Relaxed crystal structures

Sc8TcSi7O28 (Cm), relaxed in r2SCAN0:
{"group": "Cm", "cell": {"a": 12.575, "b": 8.516, "c": 10.228, "beta": 111.72}, "sites": [["Sc", "4b", 0, 0.1845, 0], ["Sc", "4b", 0.0017, 0.3104, 0.4883], ["Sc", "4b", 0.2417, 0.2007, 0.7509], ["Sc", "4b", 0.2492, 0.311, 0.245], ["Tc", "2a", 0.4573, 0, 0.7619], ["Si", "2a", 0.0084, 0, 0.7099], ["Si", "2a", 0.2391, 0, 0.0307], ["Si", "2a", 0.2608, 0, 0.4606], ["Si", "2a", 0.5098, 0, 0.2044], ["Si", "2a", 0.7396, 0, 0.5307], ["Si", "2a", 0.7523, 0, 0.9611], ["Si", "2a", 0.9904, 0, 0.2852], ["O", "2a", 0.0177, 0, 0.8731], ["O", "2a", 0.1234, 0, 0.3878], ["O", "2a", 0.2301, 0, 0.8674], ["O", "2a", 0.28, 0, 0.63], ["O", "2a", 0.3753, 0, 0.1134], ["O", "2a", 0.4924, 0, 0.5999], ["O", "2a", 0.5172, 0, 0.3651], ["O", "2a", 0.6213, 0, 0.8664], ["O", "2a", 0.7336, 0, 0.3695], ["O", "2a", 0.7644, 0, 0.1249], ["O", "2a", 0.8736, 0, 0.6226], ["O", "2a", 0.9898, 0, 0.1269], ["O", "4b", 0.0612, 0.1566, 0.6641], ["O", "4b", 0.0645, 0.3433, 0.164], ["O", "4b", 0.186, 0.1554, 0.076], ["O", "4b", 0.1857, 0.3422, 0.5723], ["O", "4b", 0.3119, 0.1563, 0.4144], ["O", "4b", 0.3119, 0.3443, 0.9253], ["O", "4b", 0.4232, 0.1886, 0.8194], ["O", "4b", 0.4336, 0.343, 0.3212]]}

Sc8TiSi7O28 (Cm), no spin, relaxed in r2SCAN0:
{"group": "Cm", "cell": {"a": 12.549, "b": 8.516, "c": 10.225, "beta": 111.79}, "sites": [["Sc", "4b", 0, 0.1859, 0], ["Sc", "4b", 0.0027, 0.3096, 0.4905], ["Sc", "4b", 0.247, 0.1962, 0.7514], ["Sc", "4b", 0.2497, 0.3104, 0.2469], ["Ti", "2a", 0.472, 0, 0.769], ["Si", "2a", 0.0106, 0, 0.7117], ["Si", "2a", 0.2395, 0, 0.032], ["Si", "2a", 0.2631, 0, 0.4633], ["Si", "2a", 0.5106, 0, 0.2067], ["Si", "2a", 0.7408, 0, 0.5326], ["Si", "2a", 0.7569, 0, 0.965], ["Si", "2a", 0.9917, 0, 0.2868], ["O", "2a", 0.0179, 0, 0.8742], ["O", "2a", 0.1252, 0, 0.3889], ["O", "2a", 0.2305, 0, 0.8689], ["O", "2a", 0.2841, 0, 0.6323], ["O", "2a", 0.3757, 0, 0.1163], ["O", "2a", 0.4868, 0, 0.601], ["O", "2a", 0.5184, 0, 0.3678], ["O", "2a", 0.6219, 0, 0.8738], ["O", "2a", 0.7344, 0, 0.3712], ["O", "2a", 0.7656, 0, 0.1267], ["O", "2a", 0.8753, 0, 0.6236], ["O", "2a", 0.9889, 0, 0.1273], ["O", "4b", 0.0635, 0.1568, 0.6662], ["O", "4b", 0.0653, 0.3431, 0.1663], ["O", "4b", 0.1864, 0.1559, 0.077], ["O", "4b", 0.1866, 0.3431, 0.5754], ["O", "4b", 0.3131, 0.1565, 0.4155], ["O", "4b", 0.3118, 0.3443, 0.9244], ["O", "4b", 0.4266, 0.1777, 0.8277], ["O", "4b", 0.4348, 0.3431, 0.3233]]}

Sc8SbSi7O28 (Cm), relaxed in r2SCAN0:
{"group": "Cm", "cell": {"a": 12.639, "b": 8.562, "c": 10.092, "beta": 111.41}, "sites": [["Sc", "4b", 0, 0.1837, 0], ["Sc", "4b", 0.0028, 0.3107, 0.5074], ["Sc", "4b", 0.2529, 0.1891, 0.7544], ["Sc", "4b", 0.2559, 0.3029, 0.252], ["Sb", "2a", 0.5094, 0, 0.2], ["Si", "2a", 0.0095, 0, 0.7106], ["Si", "2a", 0.2316, 0, 0.0367], ["Si", "2a", 0.2626, 0, 0.4676], ["Si", "2a", 0.4916, 0, 0.7927], ["Si", "2a", 0.74, 0, 0.5354], ["Si", "2a", 0.7603, 0, 0.9668], ["Si", "2a", 0.9936, 0, 0.2917], ["O", "2a", 0.0137, 0, 0.8729], ["O", "2a", 0.1283, 0, 0.3779], ["O", "2a", 0.2468, 0, 0.885], ["O", "2a", 0.2693, 0, 0.6314], ["O", "2a", 0.3502, 0, 0.1714], ["O", "2a", 0.4847, 0, 0.6296], ["O", "2a", 0.525, 0, 0.3945], ["O", "2a", 0.6257, 0, 0.8806], ["O", "2a", 0.7273, 0, 0.3679], ["O", "2a", 0.7661, 0, 0.1304], ["O", "2a", 0.877, 0, 0.6141], ["O", "2a", 0.981, 0, 0.1255], ["O", "4b", 0.0688, 0.1551, 0.6761], ["O", "4b", 0.076, 0.2989, 0.1946], ["O", "4b", 0.1775, 0.162, 0.0651], ["O", "4b", 0.1908, 0.344, 0.5856], ["O", "4b", 0.3146, 0.3447, 0.9235], ["O", "4b", 0.3178, 0.1562, 0.427], ["O", "4b", 0.4375, 0.1559, 0.8351], ["O", "4b", 0.4388, 0.3451, 0.3363]]}

PbSc8Si7O28 (Cm), no spin, relaxed in r2SCAN0:
{"group": "Cm", "cell": {"a": 12.688, "b": 8.537, "c": 10.29, "beta": 111.99}, "sites": [["Sc", "4b", 0, 0.1819, 0], ["Sc", "4b", -0.0024, 0.3085, 0.5179], ["Sc", "4b", 0.2533, 0.1895, 0.757], ["Sc", "4b", 0.2583, 0.297, 0.2477], ["Pb", "2a", 0.5287, 0, 0.2346], ["Si", "2a", 0.0109, 0, 0.7155], ["Si", "2a", 0.2376, 0, 0.0351], ["Si", "2a", 0.2608, 0, 0.4706], ["Si", "2a", 0.4918, 0, 0.8004], ["Si", "2a", 0.742, 0, 0.5418], ["Si", "2a", 0.7612, 0, 0.9713], ["Si", "2a", 0.9928, 0, 0.2918], ["O", "2a", 0.0105, 0, 0.8721], ["O", "2a", 0.1274, 0, 0.3782], ["O", "2a", 0.245, 0, 0.8822], ["O", "2a", 0.2668, 0, 0.6313], ["O", "2a", 0.3588, 0, 0.1597], ["O", "2a", 0.4823, 0, 0.64], ["O", "2a", 0.5186, 0, 0.4218], ["O", "2a", 0.6256, 0, 0.8895], ["O", "2a", 0.7225, 0, 0.3731], ["O", "2a", 0.7704, 0, 0.1344], ["O", "2a", 0.8797, 0, 0.6112], ["O", "2a", 0.9817, 0, 0.1285], ["O", "4b", 0.0699, 0.1561, 0.6834], ["O", "4b", 0.0799, 0.303, 0.1772], ["O", "4b", 0.1812, 0.1591, 0.0648], ["O", "4b", 0.194, 0.3436, 0.5915], ["O", "4b", 0.3141, 0.345, 0.9262], ["O", "4b", 0.3154, 0.1566, 0.4285], ["O", "4b", 0.4366, 0.1557, 0.8402], ["O", "4b", 0.4404, 0.3427, 0.3377]]}

Sc8OsSi7O28 (Cm), relaxed in r2SCAN0:
{"group": "Cm", "cell": {"a": 12.601, "b": 8.496, "c": 10.249, "beta": 111.84}, "sites": [["Sc", "4b", 0, 0.1853, 0], ["Sc", "4b", 0.0019, 0.3088, 0.4868], ["Sc", "4b", 0.2409, 0.2018, 0.752], ["Sc", "4b", 0.2489, 0.311, 0.245], ["Os", "2a", 0.4575, 0, 0.7568], ["Si", "2a", 0.0074, 0, 0.7099], ["Si", "2a", 0.239, 0, 0.0305], ["Si", "2a", 0.2606, 0, 0.4609], ["Si", "2a", 0.5094, 0, 0.2042], ["Si", "2a", 0.7391, 0, 0.5305], ["Si", "2a", 0.7522, 0, 0.961], ["Si", "2a", 0.9905, 0, 0.2844], ["O", "2a", 0.017, 0, 0.8729], ["O", "2a", 0.1234, 0, 0.3879], ["O", "2a", 0.2285, 0, 0.8671], ["O", "2a", 0.2799, 0, 0.6298], ["O", "2a", 0.3751, 0, 0.1127], ["O", "2a", 0.497, 0, 0.6008], ["O", "2a", 0.5167, 0, 0.3646], ["O", "2a", 0.6228, 0, 0.8635], ["O", "2a", 0.7339, 0, 0.3699], ["O", "2a", 0.7631, 0, 0.1243], ["O", "2a", 0.8726, 0, 0.6237], ["O", "2a", 0.9903, 0, 0.1269], ["O", "4b", 0.0596, 0.1571, 0.6636], ["O", "4b", 0.0646, 0.343, 0.1649], ["O", "4b", 0.1852, 0.3415, 0.5714], ["O", "4b", 0.1861, 0.1556, 0.0761], ["O", "4b", 0.3127, 0.156, 0.4152], ["O", "4b", 0.3129, 0.3442, 0.9268], ["O", "4b", 0.4202, 0.1848, 0.8221], ["O", "4b", 0.4333, 0.3431, 0.3202]]}

Sc8SbSi7O28 (Cm), relaxed in PBEsol:
{"group": "Cm", "cell": {"a": 12.668, "b": 8.612, "c": 10.158, "beta": 111.98}, "sites": [["Sc", "4b", 0, 0.1826, 0], ["Sc", "4b", 0.0019, 0.3101, 0.5087], ["Sc", "4b", 0.2527, 0.1889, 0.7549], ["Sc", "4b", 0.2563, 0.3004, 0.2502], ["Sb", "2a", 0.5184, 0, 0.207], ["Si", "2a", 0.0089, 0, 0.71], ["Si", "2a", 0.2337, 0, 0.0363], ["Si", "2a", 0.2638, 0, 0.4688], ["Si", "2a", 0.4901, 0, 0.7932], ["Si", "2a", 0.736, 0, 0.5336], ["Si", "2a", 0.762, 0, 0.9681], ["Si", "2a", 0.9921, 0, 0.2913], ["O", "2a", 0.0134, 0, 0.8734], ["O", "2a", 0.1282, 0, 0.3782], ["O", "2a", 0.2461, 0, 0.8825], ["O", "2a", 0.2707, 0, 0.6335], ["O", "2a", 0.3547, 0, 0.1712], ["O", "2a", 0.4822, 0, 0.6287], ["O", "2a", 0.5276, 0, 0.4015], ["O", "2a", 0.6258, 0, 0.881], ["O", "2a", 0.7213, 0, 0.363], ["O", "2a", 0.7671, 0, 0.1327], ["O", "2a", 0.8753, 0, 0.6093], ["O", "2a", 0.9782, 0, 0.1234], ["O", "4b", 0.0688, 0.1563, 0.6766], ["O", "4b", 0.077, 0.2906, 0.1949], ["O", "4b", 0.179, 0.1628, 0.0649], ["O", "4b", 0.1902, 0.3419, 0.5867], ["O", "4b", 0.3149, 0.3434, 0.923], ["O", "4b", 0.318, 0.1574, 0.4264], ["O", "4b", 0.4369, 0.1568, 0.8374], ["O", "4b", 0.4382, 0.344, 0.3376]]}

Sc8Si7O24(PO4) (Cm), relaxed in PBEsol:
{"group": "Cm", "cell": {"a": 12.499, "b": 8.507, "c": 10.199, "beta": 110.96}, "sites": [["Sc", "4b", 0, 0.1879, 0], ["Sc", "4b", 0.0041, 0.3084, 0.5059], ["Sc", "4b", 0.2527, 0.1897, 0.7531], ["Sc", "4b", 0.2576, 0.3123, 0.2577], ["Si", "2a", 0.0149, 0, 0.7187], ["Si", "2a", 0.2359, 0, 0.0385], ["Si", "2a", 0.2654, 0, 0.4687], ["Si", "2a", 0.4911, 0, 0.7879], ["Si", "2a", 0.7431, 0, 0.5404], ["Si", "2a", 0.7631, 0, 0.968], ["Si", "2a", 0.9931, 0, 0.289], ["P", "2a", 0.5073, 0, 0.2137], ["O", "2a", 0.0244, 0, 0.8833], ["O", "2a", 0.1293, 0, 0.3774], ["O", "2a", 0.2362, 0, 0.879], ["O", "2a", 0.2708, 0, 0.6311], ["O", "2a", 0.377, 0, 0.13], ["O", "2a", 0.4857, 0, 0.6252], ["O", "2a", 0.5187, 0, 0.3695], ["O", "2a", 0.627, 0, 0.8789], ["O", "2a", 0.7376, 0, 0.3778], ["O", "2a", 0.7693, 0, 0.1311], ["O", "2a", 0.8782, 0, 0.6336], ["O", "2a", 0.9845, 0, 0.1256], ["O", "4b", 0.0599, 0.3508, 0.1744], ["O", "4b", 0.0685, 0.1582, 0.6753], ["O", "4b", 0.1863, 0.3421, 0.5802], ["O", "4b", 0.1869, 0.1593, 0.0872], ["O", "4b", 0.3177, 0.3419, 0.9245], ["O", "4b", 0.3202, 0.1581, 0.4254], ["O", "4b", 0.4369, 0.1584, 0.8316], ["O", "4b", 0.4385, 0.3417, 0.3322]]}

Sc8MoSi7O28 (Cm), relaxed in r2SCAN0:
{"group": "Cm", "cell": {"a": 12.608, "b": 8.515, "c": 10.267, "beta": 111.89}, "sites": [["Sc", "4b", 0, 0.1846, 0], ["Sc", "4b", 0.0031, 0.3091, 0.4866], ["Sc", "4b", 0.2432, 0.2008, 0.7527], ["Sc", "4b", 0.2491, 0.3107, 0.2456], ["Mo", "2a", 0.4623, 0, 0.7607], ["Si", "2a", 0.0089, 0, 0.7105], ["Si", "2a", 0.2394, 0, 0.0308], ["Si", "2a", 0.261, 0, 0.4603], ["Si", "2a", 0.5099, 0, 0.2038], ["Si", "2a", 0.7403, 0, 0.5313], ["Si", "2a", 0.7553, 0, 0.9647], ["Si", "2a", 0.9905, 0, 0.2848], ["O", "2a", 0.018, 0, 0.8732], ["O", "2a", 0.1236, 0, 0.3876], ["O", "2a", 0.2295, 0, 0.8675], ["O", "2a", 0.2813, 0, 0.6291], ["O", "2a", 0.3756, 0, 0.1128], ["O", "2a", 0.4923, 0, 0.596], ["O", "2a", 0.5178, 0, 0.3641], ["O", "2a", 0.624, 0, 0.87], ["O", "2a", 0.7344, 0, 0.3707], ["O", "2a", 0.765, 0, 0.1266], ["O", "2a", 0.874, 0, 0.6237], ["O", "2a", 0.9896, 0, 0.127], ["O", "4b", 0.0611, 0.1572, 0.6644], ["O", "4b", 0.065, 0.3433, 0.1643], ["O", "4b", 0.1861, 0.3426, 0.5733], ["O", "4b", 0.1866, 0.1554, 0.0764], ["O", "4b", 0.3122, 0.1561, 0.4141], ["O", "4b", 0.3126, 0.3442, 0.9275], ["O", "4b", 0.4219, 0.1862, 0.8248], ["O", "4b", 0.4339, 0.3431, 0.3208]]}

Sc8RuSi7O28 (Cm), relaxed in r2SCAN0:
{"group": "Cm", "cell": {"a": 12.565, "b": 8.503, "c": 10.233, "beta": 111.66}, "sites": [["Sc", "4b", 0, 0.1856, 0], ["Sc", "4b", 0.0012, 0.3086, 0.4876], ["Sc", "4b", 0.2413, 0.2007, 0.7512], ["Sc", "4b", 0.2488, 0.3111, 0.2446], ["Ru", "2a", 0.4573, 0, 0.7581], ["Si", "2a", 0.0073, 0, 0.7098], ["Si", "2a", 0.2388, 0, 0.0304], ["Si", "2a", 0.261, 0, 0.4608], ["Si", "2a", 0.5093, 0, 0.2048], ["Si", "2a", 0.7386, 0, 0.5304], ["Si", "2a", 0.751, 0, 0.9604], ["Si", "2a", 0.9906, 0, 0.2847], ["O", "2a", 0.0166, 0, 0.8729], ["O", "2a", 0.1235, 0, 0.3884], ["O", "2a", 0.2287, 0, 0.8669], ["O", "2a", 0.2811, 0, 0.6299], ["O", "2a", 0.375, 0, 0.113], ["O", "2a", 0.4923, 0, 0.6004], ["O", "2a", 0.5162, 0, 0.3654], ["O", "2a", 0.6199, 0, 0.8691], ["O", "2a", 0.7336, 0, 0.3697], ["O", "2a", 0.7648, 0, 0.125], ["O", "2a", 0.8723, 0, 0.6235], ["O", "2a", 0.9903, 0, 0.1269], ["O", "4b", 0.0598, 0.1567, 0.6636], ["O", "4b", 0.0644, 0.343, 0.1652], ["O", "4b", 0.1845, 0.3419, 0.5717], ["O", "4b", 0.1857, 0.1556, 0.0758], ["O", "4b", 0.3121, 0.1564, 0.4143], ["O", "4b", 0.3117, 0.3447, 0.9246], ["O", "4b", 0.4213, 0.1827, 0.8228], ["O", "4b", 0.4335, 0.343, 0.3208]]}

Sc8Si7O24(AsO4) (Cm), relaxed in r2SCAN0:
{"group": "Cm", "cell": {"a": 12.561, "b": 8.482, "c": 10.267, "beta": 111.81}, "sites": [["Sc", "4b", 0, 0.1862, 0], ["Sc", "4b", 0.0041, 0.3093, 0.4893], ["Sc", "4b", 0.2449, 0.1934, 0.7464], ["Sc", "4b", 0.2502, 0.3095, 0.2469], ["Si", "2a", 0.0102, 0, 0.7114], ["Si", "2a", 0.239, 0, 0.0301], ["Si", "2a", 0.2597, 0, 0.4596], ["Si", "2a", 0.51, 0, 0.2051], ["Si", "2a", 0.7413, 0, 0.5303], ["Si", "2a", 0.7532, 0, 0.9618], ["Si", "2a", 0.9886, 0, 0.2803], ["As", "2a", 0.4754, 0, 0.7692], ["O", "2a", 0.0163, 0, 0.8729], ["O", "2a", 0.1242, 0, 0.3703], ["O", "2a", 0.2281, 0, 0.8671], ["O", "2a", 0.2662, 0, 0.6216], ["O", "2a", 0.3753, 0, 0.1134], ["O", "2a", 0.508, 0, 0.6084], ["O", "2a", 0.5173, 0, 0.3651], ["O", "2a", 0.615, 0, 0.8832], ["O", "2a", 0.7357, 0, 0.3697], ["O", "2a", 0.7658, 0, 0.1248], ["O", "2a", 0.8753, 0, 0.6227], ["O", "2a", 0.9816, 0, 0.1196], ["O", "4b", 0.0623, 0.158, 0.666], ["O", "4b", 0.0655, 0.3424, 0.1663], ["O", "4b", 0.1858, 0.1557, 0.0764], ["O", "4b", 0.1878, 0.3406, 0.5705], ["O", "4b", 0.3059, 0.3447, 0.9168], ["O", "4b", 0.3162, 0.1557, 0.4187], ["O", "4b", 0.4279, 0.1689, 0.8339], ["O", "4b", 0.4345, 0.3428, 0.3206]]}

Sc8SnSi7O28 (Cm), relaxed in r2SCAN0:
{"group": "Cm", "cell": {"a": 12.623, "b": 8.534, "c": 10.285, "beta": 112.01}, "sites": [["Sc", "4b", 0, 0.1838, 0], ["Sc", "4b", 0.0042, 0.309, 0.4859], ["Sc", "4b", 0.2442, 0.2018, 0.7543], ["Sc", "4b", 0.2491, 0.3106, 0.2456], ["Sn", "2a", 0.4661, 0, 0.762], ["Si", "2a", 0.0098, 0, 0.7108], ["Si", "2a", 0.2396, 0, 0.0308], ["Si", "2a", 0.2614, 0, 0.4593], ["Si", "2a", 0.5102, 0, 0.203], ["Si", "2a", 0.7411, 0, 0.5317], ["Si", "2a", 0.7574, 0, 0.9671], ["Si", "2a", 0.9908, 0, 0.2854], ["O", "2a", 0.0188, 0, 0.8734], ["O", "2a", 0.1237, 0, 0.3891], ["O", "2a", 0.2301, 0, 0.8676], ["O", "2a", 0.2838, 0, 0.6291], ["O", "2a", 0.3757, 0, 0.1131], ["O", "2a", 0.4895, 0, 0.5903], ["O", "2a", 0.5189, 0, 0.3634], ["O", "2a", 0.6262, 0, 0.8708], ["O", "2a", 0.7347, 0, 0.371], ["O", "2a", 0.7652, 0, 0.1275], ["O", "2a", 0.875, 0, 0.6233], ["O", "2a", 0.9899, 0, 0.1279], ["O", "4b", 0.0619, 0.1573, 0.6648], ["O", "4b", 0.0652, 0.3437, 0.1633], ["O", "4b", 0.1869, 0.1553, 0.0763], ["O", "4b", 0.1869, 0.3432, 0.5743], ["O", "4b", 0.3114, 0.1562, 0.4124], ["O", "4b", 0.3132, 0.3444, 0.9291], ["O", "4b", 0.4216, 0.1889, 0.8262], ["O", "4b", 0.434, 0.3433, 0.3208]]}

Sc8VSi7O28 (Cm), relaxed in r2SCAN0:
{"group": "Cm", "cell": {"a": 12.532, "b": 8.502, "c": 10.219, "beta": 111.77}, "sites": [["Sc", "4b", 0, 0.187, 0], ["Sc", "4b", 0.0028, 0.3081, 0.4906], ["Sc", "4b", 0.2473, 0.196, 0.752], ["Sc", "4b", 0.2496, 0.3106, 0.2465], ["V", "2a", 0.4699, 0, 0.765], ["Si", "2a", 0.0104, 0, 0.712], ["Si", "2a", 0.2393, 0, 0.0321], ["Si", "2a", 0.2634, 0, 0.4635], ["Si", "2a", 0.5106, 0, 0.2077], ["Si", "2a", 0.7404, 0, 0.5325], ["Si", "2a", 0.7542, 0, 0.9625], ["Si", "2a", 0.992, 0, 0.2863], ["O", "2a", 0.0174, 0, 0.8742], ["O", "2a", 0.1255, 0, 0.3896], ["O", "2a", 0.2298, 0, 0.8688], ["O", "2a", 0.2853, 0, 0.6326], ["O", "2a", 0.3756, 0, 0.1168], ["O", "2a", 0.4885, 0, 0.6045], ["O", "2a", 0.518, 0, 0.369], ["O", "2a", 0.6199, 0, 0.8721], ["O", "2a", 0.7345, 0, 0.3713], ["O", "2a", 0.7649, 0, 0.1254], ["O", "2a", 0.875, 0, 0.624], ["O", "2a", 0.9896, 0, 0.1273], ["O", "4b", 0.0631, 0.1568, 0.666], ["O", "4b", 0.0654, 0.3427, 0.1679], ["O", "4b", 0.1863, 0.1561, 0.0771], ["O", "4b", 0.1863, 0.3427, 0.5751], ["O", "4b", 0.3116, 0.3447, 0.9234], ["O", "4b", 0.3141, 0.1565, 0.4162], ["O", "4b", 0.4265, 0.172, 0.8302], ["O", "4b", 0.4349, 0.3432, 0.3231]]}

Sc8SnSi7O28 (P1), no spin, relaxed in r2SCAN0:
{"group": "P1", "cell": {"a": 7.588, "b": 7.654, "c": 10.199, "alpha": 107.82, "beta": 107.15, "gamma": 67.86}, "sites": [["Sc", "1a", 0.8162, 0.1838, 0], ["Sc", "1a", 0.2241, 0.8408, 0.0034], ["Sc", "1a", 0.6865, 0.317, 0.4878], ["Sc", "1a", 0.311, 0.699, 0.4882], ["Sc", "1a", 0.016, 0.4354, 0.7483], ["Sc", "1a", 0.4415, 0.0539, 0.7519], ["Sc", "1a", 0.9382, 0.5666, 0.2443], ["Sc", "1a", 0.5684, 0.9501, 0.2567], ["Sn", "1a", 0.4291, 0.4911, 0.7735], ["Si", "1a", 0.0067, 0.004, 0.7083], ["Si", "1a", 0.2402, 0.2604, 0.0352], ["Si", "1a", 0.2583, 0.2683, 0.4606], ["Si", "1a", 0.5056, 0.5267, 0.2055], ["Si", "1a", 0.7428, 0.7373, 0.5334], ["Si", "1a", 0.6941, 0.7617, 0.9565], ["Si", "1a", 0.9975, 0.9921, 0.2815], ["O", "1a", 0.0212, 0.0254, 0.8747], ["O", "1a", 0.1319, 0.1235, 0.3827], ["O", "1a", 0.2284, 0.2314, 0.8682], ["O", "1a", 0.2757, 0.2914, 0.6302], ["O", "1a", 0.3551, 0.4154, 0.1065], ["O", "1a", 0.4884, 0.507, 0.6087], ["O", "1a", 0.5126, 0.5204, 0.3636], ["O", "1a", 0.481, 0.7267, 0.9076], ["O", "1a", 0.74, 0.7411, 0.3748], ["O", "1a", 0.759, 0.7696, 0.1234], ["O", "1a", 0.8826, 0.8589, 0.6328], ["O", "1a", 1.0011, 0.981, 0.1209], ["O", "1a", 0.8967, 0.2039, 0.6533], ["O", "1a", 0.2179, 0.9065, 0.6636], ["O", "1a", 0.7163, 0.4172, 0.1622], ["O", "1a", 0.4133, 0.7454, 0.1792], ["O", "1a", 0.0312, 0.3461, 0.0805], ["O", "1a", 0.3563, 0.0632, 0.0931], ["O", "1a", 0.8392, 0.5204, 0.5632], ["O", "1a", 0.5294, 0.8464, 0.5741], ["O", "1a", 0.1559, 0.4735, 0.4138], ["O", "1a", 0.4727, 0.1672, 0.4222], ["O", "1a", 0.6569, 0.9655, 0.919], ["O", "1a", 0.8341, 0.5831, 0.8699], ["O", "1a", 0.1865, 0.6112, 0.8429], ["O", "1a", 0.5977, 0.2594, 0.8361], ["O", "1a", 0.0897, 0.7818, 0.3212], ["O", "1a", 0.7821, 0.0976, 0.3189]]}
